Relaxed point defects in ZnLi4Ge2Te3S4 (C2)

Each is one defect in a periodic cell, named by the atoms that it adds and removes. Nearby atoms may have rearranged, and its site needn't be the most stable one. Unless it was free, the lattice is the bulk crystal's, which may come from another functional.

One S vacancy (Ge8Li16S15Te12Zn4, charge +2), relaxed in r2SCAN+rVV10:
55
Lattice="0.6686 5.8523 -8.6767 0.6686 -5.8523 -8.6767 -12.8712 0 -0.0168" pbc="T T T"
Li -2.873 0.095 -15.616
Ge -6.322 -0.177 -15.034
S -8.079 -1.23 -14.262
Li -9.824 0.257 -13.712
Te -5.441 1.402 -13.111
Te 0.958 -1.361 -12.864
Li -7.473 -2.502 -12.366
Li -7.445 3.245 -12.328
S -2.932 -1.214 -12.026
S -9.224 1.652 -11.93
Li -1.071 0.136 -11.788
Ge -10.927 2.888 -11.321
Ge -4.632 -0.132 -11.147
Ge -11.093 -2.977 -10.997
S 0.096 1.804 -10.621
S -6.227 4.392 -10.562
S 0.06 -4.303 -10.501
Li -1.849 -2.775 -10.543
S -6.369 -1.393 -10.537
Li -8.198 0.159 -10.324
Li -1.813 3.238 -10.234
Te -10.121 4.516 -9.519
Te -3.709 1.456 -9.331
Te -3.72 -4.271 -9.239
Te -10.446 -1.39 -8.922
Zn -12.153 -5.702 -8.773
Zn -5.781 -2.708 -8.687
Zn 0.514 0.585 -8.714
Zn -5.759 3.038 -8.719
Te -7.771 -4.371 -8.177
Te -1.449 -1.21 -8.238
Te -7.817 1.531 -8.056
Te -1.376 4.608 -7.895
Li -9.796 3.169 -7.155
Ge 0.536 -2.375 -7.057
S -5.26 4.37 -6.876
S -11.664 -4.448 -6.842
S -5.256 -1.366 -6.83
Li -3.398 0.199 -6.85
S -11.676 1.691 -6.804
Li -9.498 -3.059 -6.633
Ge -6.991 -0.088 -6.224
Ge -0.554 2.917 -6.14
S -8.758 -1.125 -5.421
S -2.284 1.78 -5.433
Li -4.155 3.197 -5.11
Li -10.446 0.568 -4.967
Li -4.437 -2.353 -4.858
Te -12.432 -1.399 -4.617
Te -6.132 1.459 -4.279
Li -1.619 0.359 -3.69
S -3.412 -1.138 -3.163
S -9.938 1.93 -3.045
Ge -5.195 -0.098 -2.375
Li -8.752 0.151 -1.904

One S vacancy (Ge8Li16S15Te12Zn4, charge -2), loosely relaxed in r2SCAN+rVV10:
55
Lattice="0.6686 5.8523 -8.6767 0.6686 -5.8523 -8.6767 -12.8712 0 -0.0168" pbc="T T T"
Li -2.879 0.003 -15.314
Ge -6.278 -0.103 -15.019
S -8.047 -1.097 -14.158
Li -9.847 0.454 -13.866
Te -5.237 1.48 -13.191
Te 1.002 -1.344 -13.012
Li -7.464 3.192 -12.456
Li -7.463 -2.546 -12.35
S -2.831 -1.23 -11.938
Li -0.964 0.199 -11.875
S -9.281 1.709 -11.924
Ge -4.551 -0.07 -11.164
Ge -10.975 2.942 -11.213
Ge -11.087 -2.963 -11.093
S -6.369 4.263 -10.683
S 0.001 -4.234 -10.583
S -6.296 -1.336 -10.571
Li -8.187 0.2 -10.419
S 0.147 1.714 -10.448
Li -1.768 3.213 -10.43
Li -1.902 -2.709 -10.136
Te -10.179 4.6 -9.41
Te -10.174 -1.303 -9.327
Te -3.737 1.564 -9.346
Zn -5.895 3.061 -8.827
Zn 0.648 -5.559 -8.739
Zn -5.745 -2.619 -8.639
Zn -12.131 0.358 -8.591
Te -3.59 -3.981 -8.469
Te -7.796 -4.27 -8.124
Te -1.224 -1.215 -7.961
Te -7.898 1.554 -8.049
Te -1.457 4.629 -7.981
Li -9.737 3.29 -7.069
Li -9.841 -2.677 -6.977
Li -3.329 0.195 -6.979
S -11.654 -4.258 -6.947
S -5.32 4.319 -6.893
S -5.325 -1.2 -6.834
S -11.586 1.77 -6.8
Ge -0.757 -3.237 -6.183
Ge -0.557 2.928 -6.246
Ge -7.018 0.048 -6.124
Li -3.786 -2.674 -5.668
S -8.783 -1.109 -5.468
S -2.275 1.793 -5.48
Li -10.507 0.473 -5.037
Li -4.219 3.15 -5.037
Te -12.435 -1.449 -4.501
Te -6.136 1.43 -4.136
Li -1.673 0.196 -3.748
S -3.355 -1.524 -3.613
S -9.977 1.834 -3.166
Ge -4.956 -0.38 -2.291
Li -8.705 0.151 -1.866

One S vacancy (Ge8Li16S15Te12Zn4, charge +1, atomic moments summing to 0.6 μB), loosely relaxed in r2SCAN+rVV10:
55
Lattice="0.6686 5.8523 -8.6767 0.6686 -5.8523 -8.6767 -12.8712 0 -0.0168" pbc="T T T"
Li -2.852 0.072 -15.695
Ge -6.306 -0.143 -15.021
S -8.051 -1.169 -14.191
Li -9.794 0.361 -13.692
Te -5.405 1.451 -13.119
Te -11.863 -1.418 -12.981
Li -7.467 3.261 -12.357
Li -7.481 -2.527 -12.328
S -2.898 -1.191 -11.997
S -9.255 1.737 -11.864
Li -0.97 0.089 -11.809
Ge -10.975 2.911 -11.163
Ge -11.03 -3.009 -11.086
Ge -4.607 -0.091 -11.144
S -6.307 4.436 -10.57
S 0.11 -4.301 -10.512
Li -1.782 -2.765 -10.511
S -6.348 -1.351 -10.541
S 0.084 1.732 -10.517
Li -8.235 0.173 -10.343
Li -1.799 3.226 -10.277
Te -3.714 -4.256 -9.28
Te -3.749 1.529 -9.342
Te -10.127 4.485 -9.324
Te -10.279 -1.377 -9.208
Zn -12.128 -5.631 -8.718
Zn -5.748 -2.674 -8.701
Zn 0.554 0.384 -8.718
Zn -5.809 3.064 -8.746
Te -7.723 -4.348 -8.184
Te -1.397 -1.363 -8.17
Te -7.858 1.56 -8.044
Te -1.36 4.598 -7.946
Li -3.317 0.187 -6.969
Li -9.817 3.118 -6.964
Li -9.551 -2.958 -6.89
Ge -12.21 -2.272 -6.871
S -5.251 -1.312 -6.855
S -5.265 4.379 -6.882
S -11.654 -4.433 -6.786
S -11.693 1.583 -6.817
Ge -7.022 -0.072 -6.243
Ge -0.547 2.871 -6.209
S -8.769 -1.172 -5.481
S -2.3 1.77 -5.482
Li -4.137 3.223 -5.104
Li -10.604 0.363 -4.962
Li -4.374 -2.32 -4.924
Te 0.206 -1.451 -4.333
Te -6.146 1.48 -4.309
Li -1.714 0.437 -3.632
S -3.468 -1.12 -3.155
S -9.928 1.811 -3.182
Ge -5.259 -0.077 -2.392
Li -8.861 0.135 -1.841

One Te vacancy (Ge8Li16S16Te11Zn4, charge +2), loosely relaxed in r2SCAN+rVV10:
55
Lattice="0.6686 5.8523 -8.6767 0.6686 -5.8523 -8.6767 -12.8712 0 -0.0168" pbc="T T T"
Li -2.743 0.117 -15.619
Ge -6.287 -0.129 -14.953
S -8.038 -1.197 -14.165
S -1.648 1.837 -14.217
Li -9.765 0.332 -13.715
Te -5.411 1.457 -13.055
Te 0.97 -1.419 -13.04
Li -7.504 -2.581 -12.316
Li -1.108 0.345 -12.287
Li -7.392 3.294 -12.319
S -2.843 -1.188 -11.882
S -9.252 1.811 -11.92
Ge -11.07 -2.981 -11.141
Ge -4.623 -0.121 -11.134
Ge -10.934 2.961 -11.138
S 0.136 1.694 -10.64
S 0.044 -4.208 -10.461
Li -1.901 -2.79 -10.466
S -6.36 -1.388 -10.536
S -6.302 4.488 -10.524
Li -8.218 0.179 -10.42
Li -1.817 3.148 -10.379
Te -10.236 -1.394 -9.285
Te -3.71 1.502 -9.349
Te -10.15 4.565 -9.319
Te -3.768 -4.284 -9.22
Zn -11.77 0.614 -8.923
Zn 0.611 -5.683 -8.742
Zn -5.819 -2.706 -8.686
Zn -5.744 3.113 -8.711
Te -7.834 -4.322 -8.07
Te -7.795 1.54 -8.071
Te -1.405 4.512 -8.06
Li -9.753 3.122 -6.988
S -11.612 -4.277 -6.876
Li -9.686 -2.714 -6.894
Li -3.536 0.322 -6.95
S -11.667 1.561 -6.87
S -5.2 -1.389 -6.843
S -5.227 4.423 -6.837
Ge -0.543 2.86 -6.283
Ge -6.923 -0.083 -6.248
Ge -0.326 -3.334 -5.768
S -8.668 -1.153 -5.453
S -2.24 1.706 -5.514
Li -10.363 0.453 -5.161
Li -4.041 3.264 -5.058
Li -4.153 -2.459 -4.966
Te -12.502 -1.324 -4.416
Te -6.093 1.514 -4.332
Li -1.743 0.432 -3.58
S -3.476 -1.123 -3.164
S -10.013 1.759 -3.217
Ge -5.249 -0.061 -2.413
Li -8.816 0.219 -1.793

One Te vacancy (Ge8Li16S16Te11Zn4, charge -2), loosely relaxed in r2SCAN+rVV10:
55
Lattice="0.6686 5.8523 -8.6767 0.6686 -5.8523 -8.6767 -12.8712 0 -0.0168" pbc="T T T"
Li -2.571 0.247 -15.589
Ge -6.268 -0.088 -14.941
S -1.561 1.828 -14.153
S -7.985 -1.202 -14.143
Li -9.752 0.428 -13.762
Te -11.865 -1.448 -13.041
Te -5.427 1.502 -13.026
Li -7.475 -2.571 -12.265
Li -1.107 0.435 -12.316
Li -7.522 3.273 -12.323
S -2.876 -1.189 -11.907
S -9.295 1.812 -11.919
Ge -11.181 3.099 -11.489
Ge -11.027 -3.029 -11.124
Ge -4.6 -0.085 -11.109
S 0.146 -4.371 -10.554
S 0.106 1.544 -10.599
S -6.341 4.529 -10.559
S -6.358 -1.332 -10.489
Li -8.297 0.241 -10.465
Li -1.684 -2.711 -10.427
Li -1.722 3.043 -10.388
Te -3.681 -4.255 -9.318
Te -10.211 -1.379 -9.333
Te -3.784 1.589 -9.325
Te -10.174 4.409 -9.268
Zn 0.514 0.222 -8.781
Zn -5.711 -2.68 -8.658
Zn -5.817 3.169 -8.717
Zn -12.058 -5.642 -8.62
Te -7.747 -4.263 -8.058
Te -1.371 -1.432 -8.098
Te -7.861 1.6 -8.059
Te -1.34 4.469 -8.049
Li -3.247 0.161 -7.058
Li -9.809 -2.807 -7.005
Li -9.867 3.13 -6.939
S -5.176 4.523 -6.888
S -11.634 -4.316 -6.808
S -5.203 -1.314 -6.814
S -11.703 1.464 -6.824
Ge -6.989 -0.064 -6.278
Ge -0.52 2.819 -6.255
Ge -0.317 -2.757 -5.877
S -8.738 -1.184 -5.516
S -2.285 1.734 -5.48
Li -4.005 -2.568 -5.068
Li -4.071 3.294 -5.104
Li -10.544 0.333 -5.04
Te -6.105 1.499 -4.344
Li -1.691 0.355 -3.652
S -3.479 -1.186 -3.183
S -9.939 1.721 -3.217
Ge -5.225 -0.067 -2.414
Li -8.971 0.147 -1.64

One Te vacancy (Ge8Li16S16Te11Zn4, charge +1, atomic moments summing to 0.6 μB), loosely relaxed in r2SCAN+rVV10:
55
Lattice="0.6686 5.8523 -8.6767 0.6686 -5.8523 -8.6767 -12.8712 0 -0.0168" pbc="T T T"
Li -2.701 0.093 -15.612
Ge -6.288 -0.119 -14.938
S -1.697 1.837 -14.353
S -8.02 -1.21 -14.143
Ge 0.463 2.064 -14.101
Li -9.755 0.366 -13.827
Te 0.956 -1.389 -13.045
Te -5.432 1.456 -13.03
Li -1.241 0.425 -12.37
Li -7.498 -2.574 -12.279
Li -7.423 3.308 -12.324
S -9.27 1.815 -11.954
S -2.865 -1.208 -11.832
Ge -10.953 3.033 -11.217
Ge -11.093 -2.969 -11.145
Ge -4.639 -0.12 -11.104
S 0.134 1.71 -10.676
S 0.034 -4.218 -10.491
S -6.374 -1.382 -10.489
S -6.311 4.516 -10.531
Li -1.891 -2.795 -10.402
Li -8.245 0.2 -10.45
Li -1.804 3.155 -10.41
Te -10.252 -1.364 -9.283
Te -3.724 1.531 -9.346
Te -10.151 4.531 -9.305
Te -3.778 -4.304 -9.208
Zn -11.769 0.678 -8.943
Zn 0.647 -5.657 -8.73
Zn -5.748 3.149 -8.71
Zn -5.802 -2.715 -8.643
Te -7.784 1.561 -8.092
Te -1.387 4.499 -8.09
Te -7.825 -4.289 -8.03
S -11.551 -4.31 -6.973
Li -3.463 0.292 -6.97
Li -9.744 3.122 -6.98
Li -9.765 -2.695 -6.868
S -11.655 1.568 -6.858
S -5.187 -1.366 -6.817
S -5.222 4.438 -6.825
Ge -6.918 -0.049 -6.26
Ge -0.532 2.878 -6.293
S -8.66 -1.12 -5.465
S -2.233 1.721 -5.521
Li -10.423 0.418 -5.099
Li -4.093 -2.505 -4.972
Li -4.03 3.27 -5.047
Te -12.521 -1.386 -4.516
Te -6.093 1.533 -4.333
Li -1.672 0.387 -3.627
S -3.483 -1.104 -3.179
S -10.011 1.787 -3.202
Ge -5.248 -0.038 -2.418
Li -8.858 0.233 -1.736

One Li vacancy (Ge8Li15S16Te12Zn4, charge -1), loosely relaxed in r2SCAN+rVV10:
55
Lattice="0.6686 5.8523 -8.6767 0.6686 -5.8523 -8.6767 -12.8712 0 -0.0168" pbc="T T T"
Li -2.649 0.197 -15.639
Ge -6.285 -0.067 -14.979
S -8.018 -1.164 -14.167
S -1.612 1.762 -14.139
Li -9.719 0.51 -13.826
Te -11.799 -1.411 -13.056
Te -5.434 1.485 -13.023
Li -7.515 3.346 -12.393
Li -7.488 -2.556 -12.312
Li -1.017 0.346 -12.315
S -2.836 -1.172 -11.867
S -9.239 1.75 -11.833
Ge -10.993 -2.996 -11.108
Ge -4.6 -0.088 -11.109
Ge -11.002 2.83 -11.097
S 0.1 -4.279 -10.568
S -6.356 4.528 -10.551
S -6.349 -1.357 -10.517
S 0.151 1.512 -10.502
Li -1.779 -2.741 -10.376
Li -1.732 3.089 -10.434
Li -8.294 0.126 -10.33
Te -3.783 -4.27 -9.286
Te -3.74 1.581 -9.333
Te -10.201 4.507 -9.305
Te -10.161 -1.515 -9.197
Zn 0.638 -5.594 -8.687
Zn -12.131 0.154 -8.676
Zn -5.761 3.181 -8.714
Zn -5.846 -2.712 -8.646
Te -7.769 1.599 -8.073
Te -1.364 4.471 -8.08
Te -1.356 -1.359 -8.035
Te -7.917 -4.19 -7.935
Li -3.319 0.223 -6.979
Li -9.755 3.124 -6.97
S -11.654 -4.276 -6.893
S -5.189 4.504 -6.859
S -5.186 -1.322 -6.848
S -11.622 1.555 -6.844
Ge -0.501 -3.046 -6.259
Ge -6.959 -0.071 -6.261
Ge -0.481 2.853 -6.257
S -8.7 -1.181 -5.621
S -2.245 1.782 -5.484
Li -4.068 -2.535 -5.056
Li -10.459 0.323 -5.074
Li -4.04 3.321 -5.071
Te -6.081 1.526 -4.352
Te -12.532 -1.465 -4.344
Li -1.7 0.363 -3.652
S -3.51 -1.15 -3.186
S -9.934 1.733 -3.218
Ge -5.267 -0.055 -2.432
Li -8.87 0.273 -1.616

One Zn vacancy (Ge8Li16S16Te12Zn3, charge -2), loosely relaxed in r2SCAN+rVV10:
55
Lattice="0.6686 5.8523 -8.6767 0.6686 -5.8523 -8.6767 -12.8712 0 -0.0168" pbc="T T T"
Li -2.547 0.184 -15.67
Ge -6.28 -0.037 -14.938
S -8.021 -1.139 -14.174
S -1.612 1.793 -14.14
Li -9.878 0.403 -13.909
Te -11.847 -1.462 -13.127
Te -5.422 1.526 -13.011
Li -1.007 0.336 -12.363
Li -7.489 -2.518 -12.305
Li -7.514 3.309 -12.298
S -9.243 1.662 -12.015
S -2.835 -1.157 -11.856
Ge -11.078 -3.027 -11.15
Ge -4.571 -0.042 -11.07
Ge -10.924 2.763 -11.098
S 0.162 1.481 -10.561
S 0.167 -4.271 -10.461
S -6.34 -1.323 -10.511
Li -1.627 3.136 -10.465
S -6.351 4.563 -10.528
Li -1.657 -2.733 -10.399
Li -8.222 0.237 -10.387
Te -10.17 -1.364 -9.356
Te -3.724 -4.25 -9.317
Te -3.7 1.673 -9.321
Te -10.165 4.37 -9.313
Zn -5.765 -2.692 -8.684
Zn -12.197 0.182 -8.692
Zn -5.769 3.217 -8.685
Te -7.817 -4.249 -8.06
Te -1.351 4.392 -8.073
Te -1.37 -1.356 -8.012
Te -7.845 1.676 -8.05
Li -9.877 -2.731 -6.97
Li -3.318 0.246 -6.981
S -11.701 -4.27 -6.918
S -5.197 -1.317 -6.859
Li -9.906 3.145 -6.905
S -11.694 1.495 -6.811
S -5.182 4.565 -6.842
Ge -6.968 -0.04 -6.3
Ge -0.606 2.778 -6.279
Ge -0.453 -3.029 -6.217
S -8.703 -1.157 -5.51
S -2.289 1.679 -5.361
Li -4.047 -2.513 -5.071
Li -4.024 3.314 -5.072
Li -10.532 0.336 -5.015
Te -6.109 1.524 -4.36
Te 0.309 -1.454 -4.231
Li -1.666 0.406 -3.47
S -3.514 -1.144 -3.196
S -9.929 1.79 -3.234
Ge -5.251 -0.039 -2.433
Li -8.984 0.182 -1.713

One Zn vacancy (Ge8Li16S16Te12Zn3, charge -1, atomic moments summing to 0.6 μB), loosely relaxed in r2SCAN+rVV10:
55
Lattice="0.6686 5.8523 -8.6767 0.6686 -5.8523 -8.6767 -12.8712 0 -0.0168" pbc="T T T"
Li -2.434 0.148 -15.782
Ge -6.221 -0.043 -14.942
S -7.977 -1.12 -14.165
S -1.597 1.722 -14.176
Li -9.759 0.504 -13.763
Te -11.751 -1.45 -13.143
Te -5.401 1.543 -13.017
Li -0.983 0.275 -12.41
Li -7.527 -2.53 -12.282
Li -7.473 3.34 -12.326
S -2.829 -1.159 -11.849
S -9.258 1.832 -11.815
Ge -11.093 -3.06 -11.164
Ge -4.564 -0.038 -11.097
Ge -11.084 2.795 -11.044
S 0.092 1.408 -10.557
S 0.09 -4.264 -10.545
S -6.32 -1.309 -10.524
Li -1.724 3.079 -10.508
S -6.408 4.543 -10.507
Li -1.692 -2.713 -10.376
Li -8.226 0.211 -10.384
Te -10.167 -1.402 -9.381
Te -3.745 -4.246 -9.328
Te -3.722 1.624 -9.304
Te -10.589 4.475 -9.145
Zn -5.765 -2.668 -8.681
Zn -12.199 0.12 -8.689
Zn -5.762 3.198 -8.686
Te -0.951 4.468 -8.238
Te -7.812 1.629 -8.072
Te -7.793 -4.249 -8.043
Te -1.371 -1.398 -7.988
Li -9.846 -2.715 -6.997
Li -3.31 0.221 -6.985
Li -9.811 3.092 -6.879
S -5.125 4.549 -6.865
S -11.627 -4.27 -6.832
S -5.215 -1.3 -6.845
S -11.621 1.422 -6.814
Ge -6.976 -0.037 -6.271
Ge -0.447 2.804 -6.327
Ge -0.445 -3.067 -6.212
S -2.274 1.842 -5.555
S -8.711 -1.159 -5.52
Li -4.008 -2.526 -5.092
Li -10.557 0.276 -4.962
Li -4.061 3.345 -5.048
Te -6.133 1.545 -4.351
Te 0.217 -1.463 -4.226
Li -1.773 0.506 -3.612
S -3.559 -1.117 -3.206
S -9.943 1.725 -3.197
Ge -5.315 -0.041 -2.425
Li -9.098 0.148 -1.599

One Ge vacancy (Ge7Li16S16Te12Zn4, charge -4), loosely relaxed in r2SCAN+rVV10:
55
Lattice="0.6686 5.8523 -8.6767 0.6686 -5.8523 -8.6767 -12.8712 0 -0.0168" pbc="T T T"
Li -2.525 0.101 -15.558
S -10.907 1.136 -15.484
Ge -6.223 -0.083 -14.895
S -1.991 1.796 -14.219
S -7.886 -1.314 -14.133
Li -9.6 0.306 -13.843
Te -11.803 -1.35 -13.084
Te -5.554 1.453 -12.885
Li -1.141 0.493 -12.573
Li -7.561 3.413 -12.294
Li -7.497 -2.576 -12.169
S -9.175 1.71 -11.948
S -2.823 -1.219 -11.792
Ge -10.989 2.907 -11.422
Ge -11.085 -2.999 -11.147
Ge -4.554 -0.11 -11.029
S 0.209 1.539 -10.704
Li -1.693 3.022 -10.672
S 0.088 -4.333 -10.561
S -6.309 -1.388 -10.397
Li -8.237 0.168 -10.384
Li -1.681 -2.649 -10.156
Te -10.139 4.395 -9.451
Te -10.195 -1.41 -9.283
Te -3.718 1.675 -9.306
Te -3.679 -4.24 -9.111
Zn 0.505 0.278 -8.771
Zn -12.078 -5.648 -8.713
Zn -5.756 3.23 -8.733
Zn -5.751 -2.71 -8.504
Te -1.339 4.378 -8.202
Te -7.794 1.64 -8.095
Te -7.852 -4.189 -7.874
Te -1.226 -1.344 -7.91
Li -3.148 0.203 -7.019
Li -9.798 3.222 -7.039
S -11.586 1.619 -6.905
S -5.191 -1.233 -6.76
S -5.145 4.498 -6.842
Li -10.517 -2.665 -6.735
Ge -0.455 2.891 -6.306
Ge -6.973 0.016 -6.241
S -8.746 -1.059 -5.513
S -2.194 1.815 -5.454
Li -4.19 -2.563 -4.957
Li -10.713 0.31 -5.004
Li -3.999 3.326 -5.03
Te 0.306 -1.716 -4.76
Te -6.101 1.61 -4.317
Li -1.438 0.23 -3.792
S -3.485 -1.053 -3.207
S -9.976 1.744 -3.21
Ge -5.182 0.07 -2.368
S -6.981 -1.219 -1.854
Li -8.924 0.292 -1.589

One Ge vacancy (Ge7Li16S16Te12Zn4, charge -3, atomic moments summing to 0.6 μB), loosely relaxed in r2SCAN+rVV10:
55
Lattice="0.6686 5.8523 -8.6767 0.6686 -5.8523 -8.6767 -12.8712 0 -0.0168" pbc="T T T"
Li -2.53 0.165 -15.741
S -11.043 1.158 -15.396
Ge -6.202 -0.073 -14.958
S -1.998 1.807 -14.22
S -7.863 -1.262 -14.147
Li -9.579 0.358 -13.853
Te -11.743 -1.381 -13.086
Te -5.372 1.498 -13.019
Li -0.975 0.501 -12.562
Li -7.489 3.342 -12.36
Li -7.481 -2.572 -12.215
S -2.777 -1.144 -11.86
S -9.146 1.693 -11.898
Ge -10.957 2.846 -11.268
Ge -11.074 -3.023 -11.121
Ge -4.532 -0.073 -11.08
S 0.222 1.466 -10.597
Li -1.625 3.045 -10.621
S 0.092 -4.33 -10.514
S -6.31 -1.331 -10.481
Li -8.271 0.146 -10.325
Li -1.669 -2.616 -10.246
Te -3.724 -4.173 -9.277
Te -3.699 1.685 -9.348
Te -10.136 4.392 -9.349
Te -10.224 -1.447 -9.229
Zn -12.086 -5.642 -8.655
Zn 0.465 0.132 -8.658
Zn -5.753 3.206 -8.75
Zn -5.797 -2.676 -8.597
Te -1.331 4.369 -8.184
Te -7.811 1.656 -8.084
Te -7.863 -4.179 -7.915
Te -1.405 -1.452 -7.868
Li -3.216 0.268 -7.027
Li -9.823 3.163 -6.956
S -11.632 1.535 -6.862
S -5.114 4.522 -6.898
S -5.231 -1.204 -6.844
Li -10.573 -2.675 -6.683
Ge -7.02 0.006 -6.26
Ge -0.467 2.86 -6.28
S -8.771 -1.084 -5.513
S -2.21 1.808 -5.424
Li -4.081 -2.338 -5.069
Li -3.997 3.349 -5.057
Li -10.723 0.283 -4.931
Te 0.29 -1.74 -4.569
Te -6.103 1.582 -4.352
Li -1.451 0.265 -3.723
S -3.472 -1.049 -3.181
S -9.954 1.745 -3.189
Ge -5.229 0.029 -2.416
S -7.002 -1.262 -1.884
Li -8.93 0.252 -1.602

One interstitial S atom (Ge8Li16S17Te12Zn4, charge -2), loosely relaxed in r2SCAN+rVV10:
57
Lattice="0.6686 5.8523 -8.6767 0.6686 -5.8523 -8.6767 -12.8712 0 -0.0168" pbc="T T T"
S -0.288 0.453 -15.829
Li -2.633 0.414 -15.35
Ge -6.283 -0.084 -14.936
S -8.056 -1.172 -14.203
Li -9.672 0.568 -13.737
S -1.884 2.056 -13.645
Te 1.004 -1.409 -13.281
Te -5.527 1.444 -12.98
Li -7.573 -2.586 -12.36
Li -1.109 0.218 -12.389
Li -7.446 3.376 -12.355
S -2.892 -1.287 -11.917
S -9.214 1.912 -11.768
Ge -11.033 -2.933 -11.312
Li -1.719 2.835 -11.263
Ge -11.079 2.856 -11.051
Ge -4.621 -0.173 -11.027
S -6.431 -1.497 -10.572
S 0.166 1.374 -10.595
S 0.159 -4.144 -10.483
Li -8.104 0.241 -10.476
S -6.38 4.544 -10.508
Li -1.787 -2.696 -10.352
Te -10.121 -1.298 -9.539
Te -3.529 1.645 -9.341
Te -3.753 -4.227 -9.205
Te -10.4 4.51 -9.16
Zn -5.787 -2.665 -8.685
Zn 0.655 0.076 -8.698
Zn -5.619 3.201 -8.712
Zn -11.96 -5.144 -8.495
Te -1.708 3.78 -8.358
Te -7.755 -4.313 -8.117
Te -7.717 1.652 -8.127
Te -1.359 -1.469 -7.955
Li -9.422 -2.425 -7.188
Li -3.244 0.202 -6.962
S -5.217 -1.234 -6.884
S -11.645 1.421 -6.869
Li -9.81 3.048 -6.948
S -5.149 4.559 -6.846
S -11.137 -3.841 -6.747
Ge -0.593 2.65 -6.355
Ge -6.914 0.074 -6.257
Ge -0.567 -3.346 -6.219
S -8.641 -1.045 -5.493
S -2.205 1.582 -5.308
Li -3.957 3.231 -5.148
Li -4.354 -2.353 -4.955
Li -10.623 0.24 -5.035
Te -6.114 1.64 -4.331
Te 0.235 -1.486 -4.25
Li -1.671 0.315 -3.385
S -9.982 1.702 -3.291
S -3.646 -1.013 -3.145
Ge -5.354 0.071 -2.34
Li -9.072 0.114 -1.69

One interstitial S atom (Ge8Li16S17Te12Zn4, charge -1, atomic moments summing to 0.6 μB), loosely relaxed in r2SCAN+rVV10:
57
Lattice="0.6686 5.8523 -8.6767 0.6686 -5.8523 -8.6767 -12.8712 0 -0.0168" pbc="T T T"
S -0.264 0.205 -15.983
Li -2.624 0.394 -15.441
Ge -6.258 -0.062 -14.931
S -8.01 -1.15 -14.167
Li -9.663 0.537 -13.75
S -1.847 1.945 -13.703
Te -11.841 -1.42 -13.328
Te -5.482 1.496 -12.984
Li -1.02 0.191 -12.362
Li -7.523 -2.526 -12.295
Li -7.476 3.375 -12.308
S -2.849 -1.264 -11.891
S -9.249 1.879 -11.805
Ge -11.011 -2.931 -11.327
Li -1.761 2.794 -11.295
Ge -4.573 -0.131 -11.107
Ge -11.09 2.847 -11.068
S 0.133 1.402 -10.558
S 0.176 -4.159 -10.531
S -6.366 -1.356 -10.52
S -6.41 4.567 -10.491
Li -8.125 0.301 -10.43
Li -1.773 -2.734 -10.349
Te -10.123 -1.302 -9.537
Te -3.677 1.62 -9.375
Te -3.768 -4.211 -9.226
Te -10.355 4.484 -9.184
Zn -5.778 -2.633 -8.66
Zn 0.653 0.061 -8.697
Zn -5.723 3.216 -8.691
Zn -11.928 -5.184 -8.587
Te -1.613 3.863 -8.346
Te -7.762 -4.262 -8.072
Te -7.787 1.669 -8.062
Te -1.383 -1.465 -7.981
Li -9.511 -2.42 -7.146
Li -3.276 0.215 -6.994
S -5.224 -1.223 -6.853
S -11.645 1.389 -6.857
Li -9.854 3.084 -6.874
S -11.199 -3.926 -6.774
S -5.141 4.564 -6.847
Ge -0.577 2.61 -6.317
Ge -0.562 -3.28 -6.198
Ge -6.939 0.065 -6.226
S -8.654 -1.07 -5.464
S -2.247 1.588 -5.322
Li -3.989 3.247 -5.124
Li -4.26 -2.347 -4.987
Li -10.603 0.244 -5.006
Te 0.219 -1.487 -4.27
Te -6.115 1.633 -4.303
Li -1.695 0.311 -3.415
S -9.94 1.736 -3.295
S -3.634 -1.041 -3.119
Ge -5.358 0.049 -2.341
Li -9.055 0.167 -1.669

One interstitial S atom (Ge8Li16S17Te12Zn4, charge -3, atomic moments summing to 0.6 μB), loosely relaxed in r2SCAN+rVV10:
57
Lattice="0.6686 5.8523 -8.6767 0.6686 -5.8523 -8.6767 -12.8712 0 -0.0168" pbc="T T T"
S -0.224 0.38 -15.818
Li -2.583 0.369 -15.353
Ge -6.317 -0.069 -14.951
S -8.074 -1.19 -14.212
Li -9.654 0.564 -13.726
S -1.965 1.985 -13.615
Te 0.985 -1.383 -13.286
Te -5.587 1.433 -12.989
Li -7.585 -2.593 -12.365
Li -1.144 0.211 -12.347
S -2.908 -1.331 -11.95
S -9.211 1.924 -11.764
Ge -11.043 -2.922 -11.315
Li -1.763 2.811 -11.292
Ge -11.081 2.9 -11.072
Ge -4.635 -0.202 -11.033
S -6.455 -1.558 -10.561
S 0.158 1.419 -10.586
Li -8.087 0.23 -10.502
S -6.385 4.55 -10.52
S 0.164 -4.127 -10.448
Li -1.767 -2.663 -10.359
Te -10.138 -1.264 -9.549
Te -3.528 1.66 -9.301
Te -3.696 -4.233 -9.202
Te -10.379 4.515 -9.157
Zn -5.732 -2.673 -8.671
Zn 0.622 0.099 -8.703
Zn -5.619 3.211 -8.718
Zn -11.906 -5.11 -8.469
Te -1.78 3.806 -8.314
Te -7.702 -4.31 -8.171
Te -7.716 1.648 -8.136
Te -1.357 -1.447 -7.984
Li -9.371 -2.437 -7.238
Li -3.215 0.185 -6.967
Li -9.82 3.055 -6.964
S -5.201 -1.23 -6.872
S -11.663 1.451 -6.875
S -5.18 4.572 -6.852
S -11.03 -3.871 -6.751
Ge -6.906 0.073 -6.254
Ge -0.622 2.653 -6.335
Ge -0.55 -3.369 -6.165
S -8.645 -1.044 -5.517
S -2.212 1.556 -5.288
Li -3.969 3.215 -5.188
Li -10.628 0.253 -5.051
Li -4.378 -2.39 -4.94
Te -6.119 1.648 -4.332
Te 0.241 -1.398 -4.206
Li -8.122 -2.469 -3.688
Li -1.669 0.326 -3.339
S -9.991 1.707 -3.297
S -3.648 -1.012 -3.155
Ge -5.345 0.077 -2.335
Li -9.074 0.12 -1.704
